Relaxed structures: F-43m AlAs(110) on Pmc21 AlGaN2(100) [wurtzite (11-20)]

4 cells of AlAs(110) on 3 of AlGaN2(100), with [001] along [010]; the film is strained by −4.1% and −4.8% in the plane and +2.9% along its normal. The learned potential PET-MAD placed the film on the substrate, for up to three pairs of terminations. DFT then relaxed up to 6 Å on each side of the interface, with the rest of the substrate held and the rest of the film rigid, and the same atoms of each slab alone.

The strained slab of F-43m AlAs(110) alone (36 Al and 36 As atoms), relaxed in r2SCAN+rVV10:
72
Lattice="0 5.4351 0 -15.2632 0 0 0 0 30.24" pbc="T T F"
As -14.394 1.66 6.596
As -10.579 1.661 6.596
As -6.762 1.661 6.597
As -2.946 1.661 6.597
Al -12.486 2.868 7.313
Al -8.671 2.868 7.313
Al -4.854 2.868 7.314
Al -1.038 2.868 7.313
Al -14.393 0.606 8.82
Al -10.578 0.606 8.82
Al -6.762 0.606 8.821
Al -2.946 0.605 8.82
As -12.486 4.593 8.974
As -8.67 4.593 8.974
As -4.854 4.593 8.974
As -1.038 4.593 8.974
As -14.393 1.836 10.961
As -10.578 1.836 10.961
As -6.762 1.836 10.961
As -2.946 1.836 10.961
Al -12.486 3.281 11.024
Al -8.67 3.281 11.024
Al -4.854 3.281 11.024
Al -1.038 3.281 11.024
Al -14.394 0.583 13.057
Al -10.578 0.583 13.057
Al -6.762 0.583 13.057
Al -2.946 0.583 13.057
As -12.485 4.588 13.057
As -8.67 4.588 13.057
As -4.854 4.588 13.057
As -1.038 4.588 13.057
As -14.393 1.87 15.119
As -10.578 1.87 15.119
As -6.762 1.87 15.119
As -2.946 1.87 15.119
Al -12.486 3.301 15.119
Al -8.67 3.301 15.119
Al -4.854 3.301 15.119
Al -1.038 3.301 15.119
Al -14.394 0.583 17.181
Al -10.578 0.583 17.181
Al -6.762 0.583 17.181
Al -2.946 0.583 17.181
As -12.485 4.588 17.18
As -8.67 4.588 17.18
As -4.854 4.588 17.18
As -1.038 4.588 17.18
Al -12.485 3.277 19.207
Al -8.669 3.277 19.207
Al -4.854 3.277 19.207
Al -1.038 3.277 19.207
As -14.394 1.837 19.267
As -10.578 1.837 19.267
As -6.762 1.837 19.267
As -2.946 1.837 19.267
As -12.487 4.589 21.249
As -8.672 4.589 21.249
As -4.856 4.589 21.249
As -1.04 4.589 21.249
Al -14.395 0.601 21.412
Al -10.579 0.601 21.412
Al -6.763 0.601 21.412
Al -2.947 0.601 21.412
Al -12.489 2.845 22.895
Al -8.673 2.845 22.895
Al -4.857 2.845 22.895
Al -1.042 2.845 22.895
As -14.397 1.654 23.626
As -10.582 1.654 23.626
As -6.766 1.654 23.626
As -2.95 1.654 23.626

The interface (72 Al, 36 As, 36 Ga and 72 N atoms), relaxed in r2SCAN+rVV10:
216
Lattice="0 5.4351 0 -15.2632 0 0 0 0 50.4" pbc="T T F"
N -14.648 0.947 7.288
N -9.56 0.947 7.288
N -4.472 0.947 7.288
N -12.105 4.485 7.288
N -7.017 4.485 7.288
N -1.93 4.485 7.288
Ga -12.839 0.736 7.468
Ga -7.752 0.736 7.468
Ga -2.664 0.736 7.468
Ga -10.296 4.695 7.468
Ga -5.208 4.695 7.468
Ga -0.12 4.695 7.468
Al -15.259 1.836 8.796
N -12.06 1.845 8.82
Al -10.171 1.836 8.796
N -6.972 1.845 8.82
Al -5.084 1.836 8.796
N -1.884 1.845 8.82
N -14.607 3.588 8.822
Al -12.718 3.597 8.794
N -9.519 3.588 8.822
Al -7.631 3.597 8.794
N -4.431 3.588 8.822
Al -2.543 3.597 8.794
Ga -12.723 0.906 10.421
Ga -7.635 0.906 10.421
Ga -2.547 0.906 10.421
N -14.685 0.953 10.398
N -9.597 0.953 10.398
N -4.509 0.953 10.398
N -12.142 4.481 10.397
Ga -10.18 4.528 10.421
N -7.054 4.481 10.397
Ga -5.092 4.528 10.421
N -1.966 4.481 10.397
Ga -0.004 4.528 10.421
N -12.069 1.85 11.971
Al -10.177 1.818 11.972
N -6.981 1.85 11.971
Al -5.09 1.818 11.972
N -1.894 1.85 11.971
Al -0.002 1.818 11.972
N -14.614 3.585 11.971
Al -12.722 3.617 11.972
N -9.526 3.585 11.971
Al -7.634 3.617 11.972
N -4.438 3.585 11.971
Al -2.546 3.617 11.972
N -14.683 0.944 13.54
Ga -12.722 0.915 13.54
N -9.595 0.944 13.54
Ga -7.634 0.915 13.54
N -4.507 0.944 13.54
Ga -2.546 0.915 13.54
N -12.139 4.491 13.54
Ga -10.178 4.52 13.54
N -7.051 4.491 13.54
Ga -5.09 4.52 13.54
N -1.963 4.491 13.54
Ga -0.002 4.52 13.54
Al -10.176 1.816 15.111
Al -5.088 1.816 15.111
Al 0 1.816 15.111
N -12.064 1.854 15.111
N -6.976 1.854 15.111
N -1.889 1.854 15.111
N -14.608 3.581 15.111
Al -12.72 3.619 15.111
N -9.52 3.581 15.111
Al -7.632 3.619 15.111
N -4.433 3.581 15.111
Al -2.544 3.619 15.111
N -14.683 0.944 16.681
Ga -12.722 0.915 16.681
N -9.595 0.944 16.681
Ga -7.634 0.915 16.681
N -4.507 0.944 16.681
Ga -2.546 0.915 16.681
N -12.139 4.491 16.681
Ga -10.178 4.52 16.681
N -7.051 4.491 16.681
Ga -5.09 4.52 16.681
N -1.963 4.491 16.681
Ga -0.002 4.52 16.681
Al -10.176 1.816 18.252
Al -5.088 1.816 18.252
Al 0 1.816 18.252
N -12.064 1.854 18.252
N -6.976 1.854 18.252
N -1.889 1.854 18.252
N -14.608 3.581 18.252
Al -12.72 3.619 18.252
N -9.52 3.581 18.252
Al -7.632 3.619 18.252
N -4.433 3.581 18.252
Al -2.544 3.619 18.252
N -14.685 0.931 19.807
Ga -12.727 0.901 19.842
N -9.583 0.918 19.783
Ga -7.631 0.926 19.834
Ga -2.535 0.921 19.831
N -4.499 0.964 19.838
N -12.14 4.477 19.834
Ga -10.188 4.511 19.795
N -7.034 4.506 19.836
Ga -5.083 4.538 19.826
N -1.974 4.496 19.828
Ga -0.003 4.517 19.806
Al -10.17 1.781 21.331
N -9.512 3.539 21.294
N -14.622 3.558 21.32
Al -15.251 1.799 21.387
N -6.96 1.881 21.426
Al -5.079 1.867 21.385
N -1.896 1.851 21.422
Al -12.743 3.577 21.403
Al -7.638 3.646 21.411
N -4.428 3.636 21.44
Al -2.528 3.628 21.409
N -12.067 1.8 21.459
N -9.528 0.786 22.814
N -14.708 0.871 22.92
Ga -10.214 4.42 22.88
Ga -15.235 4.461 22.947
Ga -2.523 0.914 22.994
Ga -7.602 0.962 23.006
N -4.493 1.034 22.993
N -12.141 4.424 22.985
N -1.969 4.495 22.983
N -6.999 4.552 23.015
Ga -5.07 4.611 22.994
Ga -12.763 0.82 23.058
Al -10.153 1.755 24.203
N -9.496 3.348 24.198
N -14.566 3.411 24.296
Al -0.007 1.781 24.523
Al -5.058 2.024 24.457
Al -12.779 3.441 24.504
Al -7.795 3.689 24.508
N -2.026 1.818 24.648
N -6.892 2.017 24.646
Al -2.414 3.637 24.577
N -11.919 1.711 24.683
N -4.36 3.773 24.7
As -4.81 5.106 26.142
Al -2.584 1.015 26.267
Al -7.032 1.076 26.261
As -8.948 5.208 26.303
Al -11.419 0.983 26.379
Al -14.621 0.484 26.52
As -1.315 4.511 26.58
As -12.681 4.525 26.677
As -6.886 2.372 28.324
Al -8.914 3.757 28.306
As -10.707 2.124 28.436
As -3.236 2.057 28.406
Al -4.926 3.759 28.382
As -14.623 1.944 28.556
Al -1.263 3.386 28.65
Al -12.718 3.381 28.726
Al -6.961 0.973 30.439
Al -10.719 0.847 30.523
Al -3.164 0.849 30.541
As -8.809 4.857 30.501
As -5.084 4.896 30.524
Al -14.602 0.784 30.618
As -1.272 4.826 30.582
As -12.65 4.862 30.613
As -14.585 2.134 32.611
As -10.77 2.134 32.611
As -6.954 2.134 32.611
As -3.138 2.134 32.611
Al -12.678 3.565 32.611
Al -8.862 3.565 32.611
Al -5.046 3.565 32.611
Al -1.23 3.565 32.611
Al -14.586 0.847 34.673
Al -10.77 0.847 34.673
Al -6.954 0.847 34.673
Al -3.138 0.847 34.673
As -12.678 4.852 34.673
As -8.862 4.852 34.673
As -5.046 4.852 34.673
As -1.23 4.852 34.673
As -14.585 2.134 36.734
As -10.77 2.134 36.734
As -6.954 2.134 36.734
As -3.138 2.134 36.734
Al -12.678 3.565 36.735
Al -8.862 3.565 36.735
Al -5.046 3.565 36.735
Al -1.23 3.565 36.735
Al -14.585 0.824 38.761
Al -10.77 0.824 38.761
Al -6.954 0.824 38.761
Al -3.138 0.824 38.761
As -12.678 4.819 38.821
As -8.862 4.819 38.821
As -5.046 4.819 38.821
As -1.231 4.819 38.821
As -14.588 2.136 40.803
As -10.772 2.136 40.803
As -6.956 2.136 40.803
As -3.14 2.136 40.803
Al -12.679 3.582 40.966
Al -8.863 3.582 40.966
Al -5.047 3.582 40.966
Al -1.231 3.582 40.966
Al -14.589 0.392 42.449
Al -10.773 0.392 42.449
Al -6.957 0.392 42.449
Al -3.142 0.392 42.449
As -12.682 4.636 43.18
As -8.866 4.636 43.18
As -5.05 4.636 43.18
As -1.234 4.636 43.18
